Relaxed structures from a DFT study of these cases:
- an O vacancy with added 2 F near the interface of amorphous SiO2 on amorphous InGaZnO4 (model 2)
- an O vacancy near the interface of amorphous SiO2 on amorphous InGaZnO4 (model 2)

They can include metastable forms and reference structures, such as a clean host or a free molecule. Learned potentials proposed many of the starting structures, and made any amorphous part.

A periodic cell (F2Ga20In20O149Si35Zn20), relaxed in r2SCAN:
246
Lattice="11 0 0 0 11 0 0 0 26.7144" pbc="T T T"
Zn 8.994 1.069 0.149
O 6.958 1.333 0.074
In 0.047 9.028 0.069
O 3.595 9.095 0.147
O 7.179 3.845 0.466
Zn 10.629 3.465 0.566
O 6.75 6.875 0.717
Zn 5.923 0.086 1.016
O 6.878 9.432 0.952
O 9.778 10.525 0.982
Ga 2.583 10.591 1.065
Zn 2.78 7.601 1.231
O 9.889 7.803 1.366
O 9.456 2.328 1.67
Zn 2.248 2.7 1.673
O 4.065 6.255 1.674
O 4.243 0.097 1.805
O 1.505 9.238 1.755
O 0.882 4.216 1.939
O 9.012 5.221 1.936
Zn 10.933 6.348 2.044
O 1.61 0.944 2.056
In 8.62 9.204 2.291
Zn 10.565 0.796 2.39
In 7.846 3.357 2.524
In 5.807 6.717 2.592
O 1.626 6.894 2.888
O 3.457 3.359 2.96
In 2.96 5.323 3.229
O 6.551 1.958 3.341
O 7.622 7.615 3.485
Ga 4.578 10.329 3.485
O 6.744 5.076 3.607
Ga 1.695 8.663 3.551
O 8.967 10.834 3.565
Ga 8.556 5.88 3.672
O 3.6 8.793 3.657
In 0.021 3.835 3.818
O 6.378 10.187 3.767
Zn 4.794 2.455 4.004
Zn 1.936 0.938 4.106
O 10.338 6.179 4.091
O 0.22 1.816 4.189
O 9.013 3.916 4.314
O 4.518 6.349 4.418
O 3.83 0.696 4.479
Ga 7.346 0.673 4.464
O 1.014 10.138 4.487
Zn 10.159 0.3 5.07
O 1.64 4.686 5.069
Zn 6.878 8.7 5.107
Ga 5.791 5.209 5.328
Ga 3.752 7.803 5.434
O 1.831 7.902 5.474
O 4.577 3.731 5.586
O 8.611 1.346 5.679
In 0.343 6.372 5.898
O 5.004 9.106 5.974
O 6.703 6.819 6.128
F 10.332 8.345 6.067
O 6.109 1.061 6.215
Ga 2.801 3.679 6.184
Ga 1.109 9.56 6.311
O 8.024 9.688 6.302
O 2.434 1.865 6.421
In 9.011 3.248 6.403
O 7.069 4.293 6.42
In 4.232 0.178 6.526
O 0.013 0.015 6.818
O 9.625 5.308 6.897
O 4.022 6.733 6.994
Zn 6.132 2.764 7.245
Zn 7.757 0.404 7.346
Ga 7.853 5.888 7.273
O 2.645 9.92 7.271
Ga 0.884 1.511 7.45
O 10.856 3.043 7.489
Zn 5.605 7.822 7.464
Ga 9.011 8.902 7.602
O 1.16 6.397 7.872
O 2.695 4.208 7.953
O 7.996 2.25 8.168
Ga 2.99 6.066 8.32
F 10.966 8.878 8.257
Zn 0.083 4.74 8.417
O 8.499 7.336 8.353
O 4.413 0.61 8.618
Zn 3.259 2.545 8.893
O 8.314 10.068 8.935
O 5.336 3.126 8.961
O 7.154 5.356 8.977
O 1.631 1.371 9.129
O 5.388 8.703 9.08
In 3.529 9.707 9.162
Ga 0.618 7.574 9.49
O 2.497 7.743 9.686
O 4.178 5.832 9.777
O 10.57 6.092 9.841
Ga 8.554 2.538 9.887
Ga 5.651 4.71 9.853
Ga 8.688 5.961 9.9
O 9.943 1.352 10.165
Zn 9.665 10.454 10.286
In 5.289 1.385 10.382
In 6.941 8.92 10.41
Ga 0.647 1.903 10.574
O 9.033 4.178 10.598
O 10.99 8.948 10.769
O 3.662 2.607 10.853
O 0.989 3.682 10.968
O 7.258 1.978 11.133
O 3.281 10.484 11.051
Ga 3.717 7.052 11.19
O 8.06 7.13 11.188
O 5.892 10.609 11.358
Ga 2.699 3.845 11.709
O 5.977 4.764 11.672
O 8.489 9.744 11.755
Zn 10.498 4.657 11.874
O 5.374 7.851 11.862
In 1.482 9.972 11.888
O 0.831 0.985 12.161
O 3.008 5.621 12.238
In 9.658 8.069 12.413
O 2.778 8.2 12.422
In 7.39 0.338 12.649
Zn 7.01 3.391 12.562
O 10.8 6.364 12.672
In 6.762 6.382 12.766
In 4.368 9.671 12.752
Zn 1.436 7.039 13.269
O 2.617 3.378 13.491
O 6.149 1.986 13.584
O 8.048 4.716 13.591
O 0.347 8.967 13.562
O 10.342 3.486 13.661
O 8.945 0.717 13.889
In 0.922 2.103 13.901
O 8.191 7.518 13.911
O 2.453 10.476 13.885
O 5.66 10.575 14.144
In 3.477 5.084 14.27
O 5.292 6.233 14.389
Si 9.166 4.097 14.617
Si 1.178 9.872 14.653
Si 5.59 1.077 14.805
O 0.16 0.085 15.066
O 2.171 6.521 15.121
Si 9.512 10.985 15.177
O 4.108 1.509 15.275
O 8.98 9.48 15.342
Si 8.172 8.101 15.419
O 8.341 3.021 15.505
O 4.051 8.231 15.644
Si 5.319 7.225 15.704
O 1.599 2.474 15.764
O 9.832 5.071 15.758
O 6.599 8.169 15.816
O 1.515 8.98 15.949
O 6.569 1.184 16.103
Si 2.558 7.763 16.115
Si 3.127 2.426 16.156
O 3.869 3.987 16.166
Si 7.983 1.847 16.542
O 9.152 0.74 16.551
O 8.849 7.265 16.605
O 5.141 6.194 16.942
Si 9.387 5.84 17.115
Si 4.66 4.737 17.435
O 3.165 1.966 17.691
O 2.622 7.428 17.677
O 5.91 3.861 17.879
O 8.224 5.053 17.916
O 7.979 2.401 18.054
O 10.558 6.14 18.189
O 0.745 0.784 18.411
Si 7.397 3.817 18.532
O 3.643 4.862 18.657
Si 2.012 1.773 18.798
Si 2.586 7.907 19.221
O 1.397 3.196 19.254
O 9.861 9.766 19.263
O 2.997 9.453 19.426
Si 10.852 0.043 19.561
Si 10.865 6.549 19.733
O 1.117 7.56 19.767
O 2.881 1.077 19.982
O 7.382 3.851 20.137
O 3.621 7.045 20.094
Si 3.809 5.453 20.165
O 9.926 1.13 20.352
O 0.167 5.164 20.537
O 9.694 7.419 20.457
Si 2.557 10.587 20.512
Si 9.299 8.984 20.617
O 0.961 10.487 20.617
Si 1.28 3.987 20.661
O 5.289 5.267 20.7
O 2.693 4.696 21.046
O 7.71 9.038 20.987
Si 6.512 4.467 21.352
Si 9.394 0.594 21.797
O 0.988 2.845 21.764
O 9.831 9.983 21.844
O 7.773 0.533 21.906
O 3.2 10.41 21.953
O 5.865 3.284 22.233
O 7.396 5.505 22.18
Si 7.26 10.003 22.244
O 5.672 9.85 22.332
O 10.03 1.535 22.94
Si 4.404 10.587 22.991
Si 0.464 2.266 23.166
O 4.835 1.109 23.282
O 9.662 5.013 23.366
O 8.854 7.419 23.355
Si 8.294 5.894 23.46
Si 5.281 2.622 23.562
O 7.873 9.732 23.734
O 1.387 1.207 23.99
O 3.932 3.354 24.144
O 0.505 3.495 24.2
O 0.982 6.02 24.305
Si 8.916 8.666 24.389
O 3.919 9.918 24.368
Si 10.81 4.909 24.476
O 6.436 2.754 24.7
O 7.519 5.612 24.82
O 3.264 7.357 24.845
O 10.354 9.175 24.841
Si 2.106 6.369 25.42
Si 4.06 8.676 25.38
O 5.648 8.356 25.462
Si 1.19 1.255 25.615
Si 3.451 3.492 25.68
O 8.226 8.149 25.796
O 2.808 4.953 25.917
O 10.221 4.903 26.006
O 10.75 1.793 26.119
O 2.321 2.388 26.215
O 1.567 10.809 26.219
Si 6.327 2.786 26.317
O 4.727 3.062 26.623
O 1.359 7.113 26.648
Si 6.807 8.239 26.556
In 8.304 5.632 26.701

A periodic cell (F2Ga20In20O149Si35Zn20, charge +1, net moment 1 μB), relaxed in r2SCAN:
246
Lattice="11 0 0 0 11 0 0 0 26.7144" pbc="T T T"
O 6.938 1.32 0.088
In 0.029 9.04 0.099
Zn 8.972 1.077 0.16
O 3.583 9.111 0.172
O 7.158 3.824 0.482
Zn 10.626 3.472 0.562
O 6.736 6.849 0.723
Zn 5.886 0.039 0.958
O 6.869 9.407 0.966
O 9.755 10.549 1.044
Ga 2.572 10.605 1.09
Zn 2.758 7.622 1.25
O 9.895 7.838 1.431
O 9.456 2.339 1.677
Zn 2.262 2.711 1.664
O 4.039 6.268 1.683
O 4.24 0.108 1.813
O 1.485 9.262 1.786
O 0.882 4.227 1.942
O 9.002 5.221 1.931
Zn 10.932 6.34 2.022
O 1.633 0.961 2.116
In 8.594 9.212 2.318
Zn 10.609 0.84 2.366
In 7.837 3.347 2.529
In 5.795 6.698 2.589
O 1.602 6.913 2.911
O 3.436 3.362 2.993
In 2.932 5.333 3.227
O 6.563 1.961 3.397
O 7.612 7.611 3.494
Ga 4.566 10.324 3.478
O 6.74 5.072 3.612
Ga 1.646 8.679 3.577
O 8.933 10.853 3.62
Ga 8.55 5.884 3.66
O 3.548 8.817 3.699
In 0.005 3.846 3.809
O 6.364 10.16 3.774
Zn 4.793 2.457 3.993
O 10.332 6.137 4.099
Zn 1.94 0.994 4.202
O 0.173 1.812 4.187
O 8.999 3.883 4.323
O 4.504 6.346 4.422
Ga 7.31 0.647 4.505
O 3.855 0.688 4.505
O 0.942 10.153 4.535
Zn 10.182 0.249 5.049
O 1.631 4.691 5.066
Zn 6.855 8.67 5.113
Ga 5.784 5.201 5.326
Ga 3.726 7.797 5.439
O 1.791 7.918 5.505
O 4.591 3.706 5.607
O 8.666 1.284 5.73
In 0.327 6.356 5.915
O 5.001 9.085 5.983
O 6.689 6.804 6.134
F 10.243 8.301 6.058
O 6.174 1.041 6.21
Ga 2.793 3.668 6.157
O 2.347 1.863 6.312
O 7.993 9.688 6.296
In 9.014 3.265 6.397
O 7.072 4.282 6.42
Ga 1.1 9.552 6.372
In 4.287 0.128 6.522
O 10.981 0.021 6.827
O 9.614 5.313 6.911
O 4.005 6.726 6.991
Zn 6.112 2.764 7.231
Ga 7.844 5.883 7.282
O 2.655 9.941 7.274
Zn 7.815 0.379 7.391
Ga 0.866 1.529 7.438
O 10.825 3.046 7.511
Zn 5.589 7.793 7.479
Ga 9.004 8.877 7.572
O 2.73 4.166 7.932
O 1.167 6.348 7.883
O 7.968 2.235 8.154
F 0.049 8.853 8.187
Ga 2.992 6.027 8.315
O 8.475 7.342 8.36
Zn 0.057 4.731 8.465
O 4.423 0.625 8.595
Zn 3.28 2.53 8.89
O 8.348 10.075 8.898
O 5.362 3.112 8.966
O 7.152 5.348 8.98
O 1.642 1.379 9.099
O 5.402 8.73 9.063
In 3.532 9.709 9.168
Ga 0.637 7.573 9.492
O 2.511 7.744 9.676
O 4.177 5.817 9.771
O 10.559 6.119 9.839
Ga 8.555 2.529 9.886
Ga 5.654 4.702 9.865
Ga 8.685 5.96 9.904
O 9.953 1.348 10.114
Zn 9.674 10.454 10.279
In 5.29 1.369 10.399
In 6.931 8.896 10.425
Ga 0.651 1.91 10.548
O 9.064 4.17 10.557
O 10.996 8.96 10.734
O 3.676 2.622 10.836
O 0.992 3.696 10.921
O 3.29 10.504 11.045
O 7.264 1.97 11.128
Ga 3.715 7.047 11.187
O 8.052 7.121 11.191
O 5.894 10.596 11.356
Ga 2.692 3.854 11.694
O 5.984 4.753 11.675
O 8.49 9.738 11.727
Zn 10.501 4.644 11.885
O 5.372 7.844 11.85
In 1.482 9.98 11.875
O 0.827 0.994 12.132
O 3.008 5.621 12.235
In 9.659 8.065 12.407
O 2.775 8.207 12.405
Zn 7.002 3.378 12.582
O 10.811 6.365 12.648
In 7.386 0.32 12.657
In 6.76 6.371 12.779
In 4.359 9.664 12.762
Zn 1.44 7.039 13.272
O 2.608 3.368 13.465
O 0.346 8.97 13.538
O 6.13 1.967 13.568
O 10.348 3.486 13.649
O 8.059 4.71 13.575
O 8.953 0.708 13.869
In 0.921 2.089 13.895
O 8.194 7.516 13.9
O 2.446 10.481 13.866
O 5.658 10.565 14.143
In 3.466 5.064 14.276
O 5.284 6.219 14.382
Si 9.171 4.091 14.613
Si 1.174 9.87 14.639
Si 5.581 1.068 14.806
O 0.158 0.084 15.051
O 2.167 6.515 15.112
Si 9.51 10.981 15.168
O 4.099 1.499 15.277
O 8.975 9.477 15.325
Si 8.172 8.095 15.414
O 8.338 3.009 15.483
O 4.047 8.222 15.628
Si 5.314 7.214 15.698
O 1.597 2.475 15.751
O 9.83 5.062 15.757
O 6.597 8.153 15.801
O 1.512 8.972 15.928
O 6.568 1.181 16.093
Si 2.556 7.759 16.11
Si 3.118 2.413 16.164
O 3.86 3.974 16.166
O 9.15 0.738 16.538
Si 7.981 1.845 16.535
O 8.856 7.261 16.593
O 5.129 6.184 16.934
Si 9.38 5.834 17.116
Si 4.65 4.728 17.437
O 3.145 1.951 17.696
O 2.617 7.432 17.671
O 5.9 3.85 17.877
O 8.204 5.053 17.903
O 7.98 2.404 18.044
O 10.543 6.13 18.198
O 0.728 0.777 18.427
Si 7.387 3.814 18.529
O 3.633 4.856 18.657
Si 1.998 1.763 18.812
Si 2.576 7.904 19.22
O 1.388 3.188 19.266
O 9.843 9.763 19.284
O 2.984 9.45 19.43
Si 10.838 0.037 19.58
Si 10.854 6.544 19.741
O 1.106 7.556 19.76
O 2.869 1.069 19.996
O 7.373 3.845 20.134
O 3.611 7.041 20.09
Si 3.801 5.45 20.165
O 9.915 1.123 20.376
O 0.161 5.161 20.547
O 9.687 7.413 20.473
Si 2.546 10.577 20.522
Si 9.288 8.977 20.638
O 0.949 10.478 20.633
Si 1.275 3.985 20.67
O 5.283 5.266 20.696
O 7.701 9.028 21.015
O 2.689 4.692 21.05
Si 6.507 4.47 21.349
Si 9.386 0.585 21.819
O 0.984 2.849 21.781
O 7.766 0.524 21.941
O 9.821 9.974 21.869
O 3.188 10.394 21.966
O 5.862 3.298 22.248
O 7.399 5.513 22.166
Si 7.25 9.994 22.269
O 5.662 9.848 22.362
O 10.026 1.529 22.962
Si 4.388 10.588 23.002
Si 0.458 2.265 23.177
O 4.808 1.117 23.279
O 9.651 4.995 23.373
O 8.871 7.406 23.381
Si 8.288 5.887 23.454
Si 5.265 2.625 23.563
O 7.856 9.713 23.763
O 1.38 1.205 24.01
O 3.918 3.36 24.157
O 0.5 3.489 24.223
O 0.963 6.025 24.329
Si 8.909 8.656 24.41
O 3.909 9.932 24.393
Si 10.798 4.904 24.482
O 6.413 2.74 24.714
O 7.494 5.599 24.805
O 3.235 7.37 24.882
O 10.333 9.193 24.883
Si 2.083 6.371 25.447
Si 4.043 8.687 25.399
O 5.629 8.353 25.486
Si 1.175 1.258 25.628
Si 3.434 3.497 25.688
O 8.223 8.118 25.817
O 2.791 4.955 25.939
O 10.204 4.903 26.014
O 10.732 1.786 26.141
O 2.302 2.393 26.237
Si 6.301 2.772 26.326
O 1.543 10.819 26.258
O 4.705 3.057 26.64
Si 6.798 8.214 26.564
In 8.273 5.597 26.683
O 1.332 7.107 26.685

A periodic cell (F2Ga20In20O149Si35Zn20, charge +2), relaxed in r2SCAN:
246
Lattice="11 0 0 0 11 0 0 0 26.7144" pbc="T T T"
O 1.328 7.081 -0.001
O 6.959 1.317 0.095
In 0.045 9.051 0.087
Zn 8.98 1.071 0.155
O 3.588 9.085 0.192
Zn 10.627 3.461 0.544
O 7.158 3.821 0.49
O 6.739 6.847 0.731
Zn 5.909 0.038 0.966
O 6.898 9.409 0.969
Ga 2.592 10.609 1.087
O 9.796 10.564 1.064
Zn 2.748 7.641 1.28
O 9.931 7.868 1.455
Zn 2.261 2.704 1.646
O 9.457 2.341 1.678
O 4.026 6.282 1.683
O 4.257 0.098 1.812
O 1.511 9.257 1.794
O 0.887 4.232 1.926
O 9.026 5.24 1.91
Zn 10.953 6.314 1.94
O 1.647 0.95 2.12
In 8.606 9.219 2.332
Zn 10.611 0.85 2.38
In 7.834 3.351 2.529
In 5.798 6.702 2.588
O 1.606 6.918 2.894
O 3.43 3.346 2.985
In 2.936 5.319 3.229
O 6.569 1.957 3.399
O 7.624 7.612 3.496
Ga 4.57 10.319 3.483
O 6.748 5.075 3.596
Ga 8.571 5.897 3.638
Ga 1.645 8.688 3.597
O 8.923 10.844 3.627
O 3.551 8.807 3.7
In 0.008 3.859 3.796
O 6.367 10.158 3.79
Zn 4.795 2.442 3.983
O 0.162 1.811 4.137
O 10.365 6.133 4.08
Zn 1.942 1.003 4.232
O 9.004 3.911 4.314
O 4.505 6.337 4.413
O 3.862 0.682 4.511
Ga 7.322 0.652 4.518
O 0.953 10.162 4.543
Zn 10.176 0.26 5.055
O 1.639 4.698 5.05
Zn 6.854 8.669 5.117
Ga 5.791 5.196 5.313
Ga 3.726 7.787 5.437
O 1.784 7.915 5.504
O 4.594 3.698 5.59
O 8.667 1.319 5.734
In 0.321 6.354 5.926
F 10.213 8.283 6.048
O 5.005 9.072 5.981
Ga 2.795 3.663 6.139
O 6.687 6.811 6.127
O 6.175 1.038 6.221
O 2.301 1.871 6.266
O 8 9.711 6.284
In 9.006 3.28 6.395
O 7.065 4.288 6.422
Ga 1.11 9.566 6.38
In 4.312 0.106 6.524
O 10.981 0.022 6.836
O 9.604 5.325 6.914
O 4.003 6.718 6.986
Zn 6.107 2.762 7.227
Ga 7.835 5.895 7.281
O 2.672 9.939 7.271
Zn 7.85 0.401 7.382
Ga 0.85 1.544 7.433
O 10.81 3.06 7.518
Zn 5.581 7.782 7.487
Ga 9.012 8.882 7.559
O 2.752 4.147 7.914
O 1.168 6.323 7.893
O 7.939 2.242 8.168
F 0.072 8.839 8.161
Ga 2.992 6.006 8.307
O 8.46 7.36 8.358
Zn 0.039 4.73 8.498
O 4.41 0.645 8.598
Zn 3.294 2.518 8.879
O 8.367 10.1 8.868
O 5.36 3.119 8.966
O 7.139 5.365 8.979
O 1.643 1.398 9.088
O 5.406 8.753 9.05
In 3.529 9.717 9.175
Ga 0.648 7.59 9.498
O 2.515 7.759 9.674
O 4.163 5.814 9.772
O 10.552 6.153 9.843
Ga 8.542 2.539 9.895
Ga 5.65 4.711 9.872
Ga 8.675 5.979 9.901
O 9.95 1.365 10.099
Zn 9.671 10.473 10.269
In 5.289 1.366 10.412
In 6.915 8.894 10.435
Ga 0.646 1.928 10.536
O 9.079 4.186 10.527
O 10.996 8.982 10.723
O 3.682 2.646 10.822
O 0.988 3.718 10.893
O 3.292 10.518 11.049
O 7.257 1.981 11.136
Ga 3.709 7.052 11.187
O 8.046 7.131 11.193
O 5.891 10.597 11.363
Ga 2.682 3.875 11.682
O 5.982 4.758 11.676
O 8.485 9.751 11.704
O 5.366 7.848 11.846
Zn 10.486 4.631 11.893
In 1.478 9.998 11.873
O 0.825 1.011 12.117
O 2.996 5.634 12.24
In 9.654 8.086 12.4
O 2.767 8.219 12.396
Zn 6.98 3.381 12.604
O 10.825 6.378 12.605
In 7.378 0.324 12.666
In 6.758 6.375 12.787
In 4.352 9.666 12.778
Zn 1.442 7.051 13.278
O 2.604 3.366 13.445
O 0.346 8.965 13.532
O 6.111 1.964 13.566
O 10.352 3.498 13.64
O 8.066 4.714 13.561
O 8.963 0.712 13.85
In 0.917 2.087 13.892
O 8.207 7.515 13.891
O 2.438 10.487 13.857
O 5.657 10.565 14.147
In 3.458 5.057 14.285
O 5.277 6.213 14.376
Si 9.168 4.095 14.611
Si 1.171 9.87 14.637
Si 5.57 1.068 14.814
O 0.157 0.088 15.038
O 2.159 6.521 15.104
Si 9.506 10.987 15.158
O 4.087 1.494 15.279
O 8.968 9.484 15.304
Si 8.176 8.096 15.408
O 8.332 3.005 15.463
O 4.045 8.219 15.616
O 1.595 2.496 15.738
Si 5.311 7.208 15.695
O 9.824 5.065 15.752
O 6.599 8.143 15.784
O 1.512 8.975 15.922
O 6.564 1.188 16.091
Si 2.555 7.761 16.111
Si 3.111 2.413 16.171
O 3.854 3.971 16.168
O 9.146 0.743 16.525
Si 7.979 1.851 16.531
O 8.868 7.271 16.586
O 5.121 6.182 16.929
Si 9.376 5.838 17.116
Si 4.646 4.726 17.441
O 3.124 1.941 17.697
O 2.619 7.437 17.67
O 5.897 3.845 17.87
O 8.189 5.064 17.889
O 7.988 2.415 18.034
O 10.536 6.124 18.2
O 0.715 0.771 18.439
Si 7.384 3.819 18.523
O 3.629 4.851 18.66
Si 1.986 1.756 18.824
Si 2.573 7.902 19.224
O 1.379 3.184 19.272
O 9.835 9.758 19.297
O 2.979 9.446 19.442
Si 10.829 0.031 19.595
Si 10.849 6.539 19.744
O 1.102 7.549 19.758
O 2.862 1.064 20.004
O 7.37 3.844 20.127
O 3.608 7.035 20.09
Si 3.795 5.444 20.17
O 9.905 1.116 20.393
O 9.682 7.406 20.479
Si 2.54 10.573 20.534
O 0.153 5.158 20.552
Si 9.281 8.969 20.649
O 0.943 10.475 20.647
Si 1.267 3.983 20.674
O 5.275 5.254 20.705
O 7.694 9.017 21.03
O 2.682 4.688 21.054
Si 6.507 4.463 21.346
Si 9.38 0.574 21.836
O 0.975 2.849 21.79
O 9.814 9.963 21.884
O 7.759 0.513 21.967
O 3.183 10.395 21.98
O 7.405 5.508 22.156
O 5.875 3.286 22.251
Si 7.244 9.981 22.284
O 5.656 9.833 22.385
O 10.024 1.515 22.98
Si 4.383 10.58 23.016
Si 0.455 2.256 23.18
O 4.809 1.106 23.305
O 9.653 4.981 23.377
Si 8.291 5.876 23.444
O 8.887 7.392 23.387
Si 5.274 2.616 23.565
O 7.848 9.692 23.78
O 1.385 1.196 24.011
O 3.93 3.357 24.163
O 0.5 3.474 24.239
O 0.968 6.013 24.348
Si 8.914 8.643 24.411
O 3.9 9.918 24.409
Si 10.801 4.893 24.482
O 6.422 2.734 24.719
O 7.483 5.589 24.79
O 3.239 7.35 24.914
O 10.333 9.197 24.887
Si 4.05 8.671 25.407
Si 2.086 6.348 25.468
O 5.639 8.356 25.501
Si 1.184 1.244 25.624
Si 3.445 3.482 25.691
O 8.24 8.094 25.828
O 2.791 4.933 25.962
O 10.203 4.9 26.017
O 10.744 1.767 26.154
O 2.313 2.373 26.243
Si 6.309 2.763 26.328
O 1.554 10.803 26.261
O 4.712 3.04 26.649
Si 6.814 8.212 26.57
In 8.261 5.585 26.66

A periodic cell (F2Ga20In20O149Si35Zn20), relaxed in r2SCAN:
246
Lattice="11 0 0 0 11 0 0 0 26.7144" pbc="T T T"
In 8.397 5.776 0.076
In 10.986 9.043 0.055
O 3.532 9.052 0.148
Zn 9.031 1.172 0.241
O 6.991 1.449 0.18
O 7.247 3.948 0.532
Zn 10.74 3.525 0.596
O 6.703 6.901 0.724
O 6.806 9.48 0.891
Zn 5.907 0.164 1.01
O 9.745 10.558 0.994
Ga 2.55 10.525 1.092
Zn 2.658 7.561 1.216
O 9.731 7.829 1.293
Zn 2.379 2.549 1.705
O 3.943 6.232 1.659
O 4.224 0.057 1.793
O 9.561 2.429 1.798
O 1.439 9.177 1.783
O 1.042 4.082 1.993
O 1.632 0.857 2.145
O 9.076 5.333 2.079
In 8.485 9.245 2.268
Zn 10.578 0.724 2.443
Zn 10.694 6.579 2.355
In 7.886 3.436 2.581
In 5.706 6.652 2.563
O 3.535 3.321 2.971
O 1.48 6.843 2.951
In 2.829 5.239 3.163
O 6.611 2.008 3.388
O 7.451 7.643 3.427
Ga 4.555 10.278 3.467
O 8.947 10.825 3.549
O 6.734 5.069 3.62
Ga 1.626 8.611 3.598
In 0.034 3.608 3.739
O 3.522 8.767 3.695
O 6.362 10.209 3.718
Ga 8.471 5.989 3.817
Zn 4.828 2.416 4.044
O 0.171 1.654 4.24
Zn 1.943 0.889 4.25
O 9.139 4.081 4.388
O 4.415 6.268 4.382
O 10.047 6.756 4.393
O 3.87 0.645 4.5
Ga 7.367 0.664 4.456
O 0.94 10.056 4.557
Zn 10.105 0.122 5.148
O 1.514 4.654 5.061
Zn 6.835 8.671 5.064
Ga 5.707 5.158 5.316
Ga 3.711 7.725 5.436
O 4.535 3.677 5.61
O 1.761 7.824 5.565
O 8.656 1.35 5.664
O 5.02 9.02 5.931
In 0.257 6.29 6.041
O 6.634 6.722 6.086
O 8.204 9.615 6.062
O 6.193 0.997 6.219
Ga 2.736 3.65 6.156
O 2.351 1.832 6.28
In 9.05 3.258 6.403
O 7.042 4.218 6.363
Ga 1.175 9.546 6.375
In 4.338 0.095 6.519
O 0.027 10.94 6.921
O 3.986 6.661 6.988
O 9.563 5.32 7.07
F 10.645 8.361 7.135
O 2.723 9.926 7.239
Zn 7.865 0.452 7.324
Zn 6.152 2.717 7.266
Ga 7.728 5.771 7.285
Ga 0.901 1.484 7.434
O 10.893 3.02 7.424
Zn 5.564 7.754 7.479
Ga 8.816 8.853 7.559
O 2.692 4.181 7.916
O 8.05 2.316 8.134
O 1.026 6.26 8.137
O 8.111 7.373 8.299
Ga 2.966 6.031 8.363
O 4.437 0.655 8.585
Zn 0.034 4.564 8.617
O 8.38 10.161 8.781
Zn 3.316 2.578 8.901
O 5.361 3.092 8.968
O 7.21 5.196 9.036
O 5.485 8.845 8.975
O 1.689 1.428 9.098
In 3.572 9.773 9.178
O 2.746 7.832 9.467
Ga 0.822 7.627 9.62
Ga 8.662 2.707 9.808
O 4.185 5.765 9.785
Ga 8.655 6.178 9.821
Ga 5.657 4.653 9.909
O 0.58 9.507 10.034
Zn 9.871 10.478 10.017
O 9.978 1.449 10.134
O 9.555 4.42 10.107
O 10.099 7.307 10.155
In 5.292 1.371 10.425
In 6.954 8.932 10.391
Ga 0.701 1.931 10.551
F 1.399 6.25 10.786
O 3.714 2.652 10.867
O 1.063 3.702 10.933
O 7.393 2.177 11.085
Ga 3.671 7.046 11.134
O 3.494 10.596 11.09
O 7.803 7.094 11.196
O 6.093 10.665 11.329
O 8.707 9.738 11.522
Ga 2.763 3.907 11.722
O 5.967 4.724 11.718
O 5.295 7.897 11.843
In 1.58 10.091 11.773
Zn 10.655 4.705 11.891
O 0.874 1.04 12.139
O 3.24 5.611 12.335
In 9.59 7.944 12.277
O 2.692 8.22 12.284
In 7.667 0.429 12.419
Zn 6.953 3.389 12.677
In 6.636 6.399 12.8
In 4.381 9.638 12.787
O 10.69 6.301 12.9
Zn 1.426 7.001 13.135
O 0.287 9.045 13.307
O 6.205 1.829 13.481
O 2.566 3.401 13.485
O 10.33 3.473 13.608
O 8.059 4.754 13.563
O 8.09 7.617 13.848
O 2.451 10.433 13.829
O 9.003 0.733 13.858
In 0.922 2.107 13.904
O 5.604 10.465 14.208
In 3.475 5.056 14.335
O 5.301 6.22 14.469
Si 1.124 9.823 14.498
Si 9.175 4.114 14.579
Si 5.63 0.986 14.755
O 0.172 0.05 15.013
O 2.146 6.483 15.086
O 4.173 1.537 15.229
Si 9.53 10.987 15.156
O 8.308 3.04 15.442
Si 8.135 8.127 15.382
O 8.946 9.509 15.354
O 4.005 8.221 15.643
O 1.634 2.422 15.762
O 9.865 5.021 15.76
Si 5.292 7.241 15.758
O 1.404 8.887 15.778
O 6.584 8.166 15.878
O 6.614 1.153 16.05
Si 3.165 2.383 16.144
Si 2.495 7.741 16.063
O 3.873 3.965 16.189
O 9.205 0.801 16.506
Si 7.997 1.867 16.499
O 8.864 7.24 16.501
O 5.07 6.218 17
Si 9.398 5.842 17.078
Si 4.645 4.732 17.457
O 2.523 7.482 17.646
O 3.187 1.918 17.681
O 5.919 3.884 17.879
O 8.233 5.077 17.905
O 7.983 2.428 18.014
O 10.554 6.176 18.162
O 0.752 0.766 18.412
Si 7.407 3.839 18.522
O 3.626 4.803 18.681
Si 2.025 1.753 18.787
Si 2.563 7.899 19.208
O 1.404 3.171 19.255
O 9.863 9.762 19.262
O 2.98 9.437 19.462
Si 10.853 0.04 19.564
Si 10.844 6.537 19.721
O 1.12 7.518 19.806
O 2.887 1.066 19.98
O 3.639 7.027 20.024
O 7.376 3.881 20.133
Si 3.784 5.436 20.171
O 9.922 1.125 20.354
O 9.675 7.412 20.445
O 0.11 5.127 20.499
Si 2.551 10.588 20.531
Si 9.283 8.978 20.607
O 0.953 10.494 20.637
Si 1.249 3.975 20.653
O 5.243 5.224 20.754
O 2.635 4.728 21.05
O 7.69 9.043 20.966
Si 6.498 4.447 21.374
Si 9.388 0.582 21.795
O 0.972 2.845 21.777
O 9.812 9.969 21.841
O 7.765 0.535 21.895
O 3.184 10.465 21.984
O 7.342 5.484 22.247
Si 7.234 10.009 22.22
O 5.9 3.235 22.257
O 5.643 9.873 22.315
O 10.03 1.508 22.949
Si 4.396 10.608 23.018
Si 0.455 2.257 23.179
O 4.868 1.105 23.378
O 9.621 4.985 23.39
O 8.824 7.404 23.365
Si 8.263 5.88 23.511
Si 5.32 2.627 23.614
O 7.831 9.727 23.712
O 1.382 1.214 24.024
O 3.97 3.375 24.179
O 0.475 3.48 24.221
O 0.942 6.01 24.268
Si 8.871 8.668 24.377
O 3.889 9.924 24.381
Si 10.78 4.897 24.486
O 6.467 2.799 24.76
O 3.216 7.356 24.803
O 10.305 9.186 24.832
O 7.555 5.628 24.912
Si 2.054 6.38 25.384
O 5.587 8.325 25.442
Si 4.005 8.664 25.372
Si 1.211 1.271 25.65
Si 3.471 3.532 25.707
O 8.168 8.172 25.785
O 2.753 4.964 25.904
O 10.235 4.915 26.036
O 10.794 1.839 26.196
O 2.39 2.366 26.241
O 1.538 10.812 26.255
Si 6.372 2.902 26.379
Si 6.743 8.25 26.537
O 1.294 7.151 26.586
O 4.765 3.185 26.669
